Relaxed crystal structures

Ca8LaPt6 (R-3), relaxed in r2SCAN+rVV10:
{"group": "R-3", "cell": {"a": 8.468, "c": 18.198}, "sites": [["Ca", "6c", 0, 0, 0.3388], ["Ca", "18f", 0.01, 0.3218, 0.2206], ["La", "3a", 0, 0, 0], ["Pt", "18f", 0.002, 0.3274, 0.0548]]}

Ca2LaN2 (P-3m1), relaxed in r2SCAN+rVV10:
{"group": "P-3m1", "cell": {"a": 3.664, "c": 9.448}, "sites": [["La", "1a", 0, 0, 0], ["N", "2d", "1/3", "2/3", 0.1637], ["Ca", "2d", "1/3", "2/3", 0.7061]]}

Ca2LaCu4 (R-3m), relaxed in r2SCAN+rVV10:
{"group": "R-3m", "cell": {"a": 4.188, "c": 32.868}, "sites": [["La", "3a", 0, 0, 0], ["Ca", "6c", 0, 0, 0.1167], ["Cu", "6c", 0, 0, 0.3946], ["Cu", "6c", 0, 0, 0.2717]]}

Ca5LaNi9 (P31m), relaxed in r2SCAN+rVV10:
{"group": "P31m", "cell": {"a": 6.927, "c": 7.991}, "sites": [["La", "1a", 0, 0, 0.299], ["Ca", "2b", "1/3", "2/3", 0.3181], ["Ca", "3c", 0.6615, 0, 0.7513], ["Ni", "1a", 0, 0, 0.9794], ["Ni", "2b", "1/3", "2/3", 0.9882], ["Ni", "3c", 0.3348, 0, 0.0344], ["Ni", "3c", 0.6668, 0, 0.0842]]}

Ca3La2Cu6 (R-3m), relaxed in r2SCAN+rVV10:
{"group": "R-3m", "cell": {"a": 4.203, "c": 53.786}, "sites": [["La", "6c", 0, 0, 0.0365], ["Ca", "6c", 0, 0, 0.1072], ["Ca", "3b", 0, 0, 0.5], ["Cu", "6c", 0, 0, 0.3333], ["Cu", "6c", 0, 0, 0.4069], ["Cu", "6c", 0, 0, 0.2601]]}

Ca3La2Ni6 (R-3m), relaxed in r2SCAN+rVV10:
{"group": "R-3m", "cell": {"a": 3.987, "c": 55.845}, "sites": [["La", "6c", 0, 0, 0.0367], ["Ca", "6c", 0, 0, 0.1063], ["Ca", "3b", 0, 0, 0.5], ["Ni", "6c", 0, 0, 0.3333], ["Ni", "6c", 0, 0, 0.406], ["Ni", "6c", 0, 0, 0.2608]]}

Ca3La2Co6 (R-3m), relaxed in r2SCAN+rVV10:
{"group": "R-3m", "cell": {"a": 3.923, "c": 58.606}, "sites": [["La", "6c", 0, 0, 0.0373], ["Ca", "6c", 0, 0, 0.1082], ["Ca", "3b", 0, 0, 0.5], ["Co", "6c", 0, 0, 0.3333], ["Co", "6c", 0, 0, 0.4076], ["Co", "6c", 0, 0, 0.2593]]}

Ca3La2Co6 (R-3m), relaxed in PBEsol:
{"group": "R-3m", "cell": {"a": 3.859, "c": 57.184}, "sites": [["La", "6c", 0, 0, 0.0371], ["Ca", "6c", 0, 0, 0.108], ["Ca", "3b", 0, 0, 0.5], ["Co", "6c", 0, 0, 0.3334], ["Co", "6c", 0, 0, 0.4073], ["Co", "6c", 0, 0, 0.2595]]}

Ca3La2Ni7 (P-3m1), relaxed in r2SCAN+rVV10:
{"group": "P-3m1", "cell": {"a": 4.015, "c": 19.181}, "sites": [["Ni", "1a", 0, 0, 0], ["Ni", "2d", "1/3", "2/3", 0.9826], ["La", "2d", "1/3", "2/3", 0.1247], ["Ni", "2c", 0, 0, 0.2287], ["Ni", "2d", "1/3", "2/3", 0.7718], ["Ca", "2d", "1/3", "2/3", 0.3254], ["Ca", "1b", 0, 0, 0.5]]}

Ca2LaNi5 (P-3m1), relaxed in r2SCAN+rVV10:
{"group": "P-3m1", "cell": {"a": 4.009, "c": 23.926}, "sites": [["Ca", "1a", 0, 0, 0], ["Ni", "2c", 0, 0, 0.1128], ["Ni", "2d", "1/3", "2/3", 0.0861], ["Ni", "2d", "1/3", "2/3", 0.9015], ["La", "2d", "1/3", "2/3", 0.1978], ["Ni", "2c", 0, 0, 0.2825], ["Ni", "2d", "1/3", "2/3", 0.718], ["Ca", "2d", "1/3", "2/3", 0.3598], ["Ca", "1b", 0, 0, 0.5]]}

Ca3La2Ni7 (P-3m1), relaxed in r2SCAN+rVV10:
{"group": "P-3m1", "cell": {"a": 5.321, "c": 8.431}, "sites": [["Ni", "1a", 0, 0, 0], ["La", "2d", "1/3", "2/3", 0.062], ["Ni", "6i", 0.8307, 0.1693, 0.2344], ["Ca", "2d", "1/3", "2/3", 0.4253], ["Ca", "1b", 0, 0, 0.5]]}

Ca3La2Ni7 (R3m), relaxed in r2SCAN+rVV10:
{"group": "R3m", "cell": {"a": 4.017, "c": 57.613}, "sites": [["Ni", "3a", 0, 0, 0], ["Ni", "3a", 0, 0, 0.3275], ["Ni", "3a", 0, 0, 0.6724], ["La", "3a", 0, 0, 0.3749], ["La", "3a", 0, 0, 0.6252], ["Ni", "3a", 0, 0, 0.0762], ["Ni", "3a", 0, 0, 0.924], ["Ni", "3a", 0, 0, 0.2572], ["Ni", "3a", 0, 0, 0.7426], ["Ca", "3a", 0, 0, 0.4415], ["Ca", "3a", 0, 0, 0.5585], ["Ca", "3a", 0, 0, 0.1667]]}
